Relaxed crystal structures

Ti6Sn2C5 (P-3m1), relaxed in r2SCAN:
{"group": "P-3m1", "cell": {"a": 3.114, "c": 19.729}, "sites": [["C", "1a", 0, 0, 0], ["Ti", "2d", "1/3", "2/3", 0.0617], ["C", "2d", "2/3", "1/3", 0.1259], ["Ti", "2c", 0, 0, 0.1845], ["C", "2d", "1/3", "2/3", 0.2535], ["Ti", "2d", "2/3", "1/3", 0.3066], ["Sn", "2c", 0, 0, 0.4244]]}

Ti6Sn2C5 (R-3m), relaxed in r2SCAN:
{"group": "R-3m", "cell": {"a": 3.109, "c": 59.588}, "sites": [["C", "3a", 0, 0, 0], ["Ti", "6c", 0, 0, 0.3129], ["C", "6c", 0, 0, 0.375], ["Ti", "6c", 0, 0, 0.0612], ["C", "6c", 0, 0, 0.2493], ["Ti", "6c", 0, 0, 0.435], ["Sn", "6c", 0, 0, 0.1417]]}

Ti6Ga2C5 (P-3m1), relaxed in r2SCAN:
{"group": "P-3m1", "cell": {"a": 3.075, "c": 19.008}, "sites": [["C", "1a", 0, 0, 0], ["Ti", "2d", "1/3", "2/3", 0.0644], ["C", "2d", "2/3", "1/3", 0.1314], ["Ti", "2c", 0, 0, 0.1928], ["C", "2d", "1/3", "2/3", 0.2648], ["Ti", "2d", "2/3", "1/3", 0.3201], ["Ga", "2c", 0, 0, 0.4351]]}

Ti5Al2C4 (R-3m), relaxed in r2SCAN:
{"group": "R-3m", "cell": {"a": 3.068, "c": 50.442}, "sites": [["Ti", "3a", 0, 0, 0], ["C", "6c", 0, 0, 0.3085], ["Ti", "6c", 0, 0, 0.3815], ["C", "6c", 0, 0, 0.0752], ["Ti", "6c", 0, 0, 0.2371], ["Al", "6c", 0, 0, 0.4742]]}
